Relaxed structures from a DFT study of a recoiling O atom in HfO2; monoclinic baddeleyite structure, axes a < b < c, β = 99°, bonded to 4 Hf, 192-atom cell at 0 K, 50° from pointing at a bonded neighbour, on a line that passes 0.2 Å from the O atom 2.6 Å ahead

They can include metastable forms, forms that only their symmetry keeps from distorting, and reference structures, such as a clean host or a free molecule. Many lattices were held, and may come from another functional. Learned potentials proposed many of the starting structures, and made any amorphous part.

A supercell after a recoil (64 Hf and 128 O atoms), relaxed in r2SCAN:
192
Lattice="8.4685 0 10.3744 6.806 -5.1587 -10.4056 10.183 10.3175 -0.0208" pbc="T T T"
Hf 15.666 4.928 -9.266
Hf 10.578 -0.251 -9.243
Hf 12.765 2.359 -8.844
Hf 7.906 -3.064 -8.661
O 14.465 3.463 -8.596
O 9.406 -1.704 -8.462
O 8.524 -4.891 -8.137
O 6.086 -3.938 -7.854
O 11.194 1.252 -7.867
O 16.749 3.825 -7.665
O 11.743 -1.231 -7.639
O 13.506 1.722 -6.974
Hf 15.232 2.792 -6.687
O 8.285 -3.117 -6.553
Hf 10.156 -2.317 -6.597
Hf 17.574 5.336 -6.326
Hf 12.361 0.228 -6.25
O 14.087 -0.835 -5.994
O 9.087 -0.687 -5.989
O 14.06 4.282 -5.969
O 19.19 4.187 -5.921
O 10.776 -3.847 -5.259
O 15.877 1.331 -5.293
O 10.815 1.358 -5.251
O 15.891 6.475 -5.289
O 6.234 -1.33 -5.107
O 16.394 3.828 -5.087
O 11.298 -1.326 -5.038
O 11.302 3.84 -5.042
O 13.122 0.881 -4.363
O 13.119 6.046 -4.361
O 7.976 0.825 -4.324
O 18.165 5.902 -4.307
Hf 4.653 -0.229 -4.109
Hf 9.715 -0.184 -4.069
Hf 14.812 -0.201 -4.088
Hf 9.731 4.948 -4.078
Hf 19.912 4.902 -4.082
Hf 14.845 4.967 -4.109
Hf 6.867 -2.83 -3.688
Hf 11.883 -2.825 -3.685
Hf 17.034 2.396 -3.707
Hf 6.826 2.354 -3.631
Hf 11.946 2.381 -3.644
Hf 11.938 7.534 -3.644
O 8.61 -1.767 -3.424
O 13.62 -1.723 -3.433
O 8.572 3.412 -3.397
O 13.663 3.446 -3.37
O 18.773 3.398 -3.367
O 3.436 -1.657 -3.325
O 10.345 -3.927 -2.665
O 5.277 1.233 -2.683
O 10.392 1.248 -2.658
O 15.497 1.273 -2.713
O 10.365 6.414 -2.677
O 15.457 6.423 -2.691
O 5.787 -1.263 -2.478
O 10.868 3.903 -2.452
O 15.973 3.914 -2.473
O 21.066 3.898 -2.46
O 10.901 -1.256 -2.445
O 15.922 -1.262 -2.325
O 12.622 -3.455 -1.803
O 12.717 1.661 -1.759
O 17.798 1.733 -1.784
O 17.759 6.892 -1.77
O 7.579 1.722 -1.744
O 12.671 6.881 -1.748
Hf 14.313 -2.457 -1.627
Hf 9.298 -2.372 -1.492
Hf 9.28 2.799 -1.492
Hf 14.398 2.791 -1.506
Hf 19.513 2.812 -1.489
Hf 14.378 7.993 -1.469
Hf 11.506 0.206 -1.06
Hf 16.681 0.306 -1.121
Hf 16.59 5.394 -1.072
Hf 21.665 5.362 -1.053
Hf 6.402 0.196 -1.037
Hf 11.502 5.379 -1.049
O 8.165 -0.847 -0.802
O 8.129 4.33 -0.806
O 13.205 4.268 -0.796
O 18.308 4.3 -0.797
O 23.431 4.35 -0.825
O 18.225 -0.952 -0.74
O 2.944 -0.878 -0.698
O 13.463 -0.9 -0.682
O 15.138 -3.598 -0.066
O 15.053 1.22 -0.089
O 4.924 1.323 -0.075
O 9.973 1.323 -0.111
O 20.09 1.326 -0.092
O 9.938 6.534 -0.081
O 15.004 6.47 -0.098
O 20.108 6.489 -0.09
O 5.317 -1.323 0.136
O 10.48 -1.331 0.128
O 10.402 3.838 0.139
O 15.508 3.779 0.121
O 20.617 3.841 0.128
O 10.449 9.077 0.148
O 5.311 3.837 0.171
O 2.391 1.402 0.34
O 17.296 0.798 0.833
O 12.199 0.85 0.843
O 7.129 6.018 0.848
O 17.303 6.018 0.837
O 22.455 6.059 0.786
O 7.191 0.864 0.853
O 12.187 5.93 0.857
Hf 8.87 -0.228 1.101
Hf 13.946 4.929 1.096
Hf 8.85 4.955 1.11
Hf 19.017 4.951 1.1
Hf 3.512 -0.128 1.194
Hf 13.845 -0.149 1.188
Hf 5.973 2.342 1.547
Hf 11.041 2.396 1.548
Hf 16.165 2.355 1.545
Hf 11.084 7.531 1.543
Hf 16.115 7.562 1.522
Hf 11.067 -2.804 1.557
O 12.914 8.364 1.73
O 7.693 -1.735 1.795
O 12.742 -1.691 1.844
O 7.701 3.437 1.808
O 12.797 3.412 1.802
O 17.884 3.411 1.782
O 9.509 1.245 2.495
O 14.592 1.27 2.522
O 9.487 6.378 2.517
O 14.616 6.367 2.512
O 19.68 6.403 2.505
O 15.137 -1.245 2.551
O 4.393 1.299 2.552
O 9.994 -1.268 2.719
O 10.006 3.887 2.75
O 15.097 3.894 2.732
O 20.172 3.909 2.724
O 15.072 9.084 2.748
O 6.712 1.723 3.448
O 11.836 1.689 3.381
O 16.883 1.762 3.444
O 11.796 6.866 3.434
O 16.877 6.908 3.443
O 22.011 6.855 3.405
Hf 13.578 -2.406 3.667
Hf 8.415 2.795 3.703
Hf 13.527 2.793 3.71
Hf 18.625 2.799 3.702
Hf 13.553 7.901 3.692
Hf 18.608 7.945 3.678
Hf 5.536 0.205 4.143
Hf 10.668 0.198 4.103
Hf 15.759 0.199 4.111
Hf 10.634 5.376 4.141
Hf 15.746 5.364 4.129
Hf 20.83 5.379 4.135
O 12.368 -0.914 4.404
O 7.283 -0.837 4.39
O 12.331 4.266 4.424
O 17.486 4.333 4.38
O 9.097 1.325 5.082
O 14.189 1.322 5.09
O 14.171 6.466 5.106
O 19.259 6.492 5.102
O 9.586 -1.329 5.322
O 14.659 3.825 5.339
O 14.708 8.976 5.346
O 9.552 3.853 5.365
O 11.458 0.917 5.896
O 6.29 0.855 6.043
O 11.389 6.036 6.025
O 16.464 5.985 6.044
Hf 8.008 -0.237 6.272
Hf 13.095 4.936 6.309
Hf 10.253 2.34 6.662
Hf 15.321 7.507 6.734
O 11.892 3.495 7.034
O 17.04 8.576 6.975
O 8.642 1.258 7.671
O 13.747 6.395 7.715
O 19.327 9.085 7.894
O 14.201 3.875 7.955
O 11.065 1.548 8.336
O 16.038 6.906 8.645
Hf 12.621 2.729 8.921
Hf 17.772 7.978 8.884
Hf 9.804 0.302 9.281
Hf 14.862 5.368 9.332
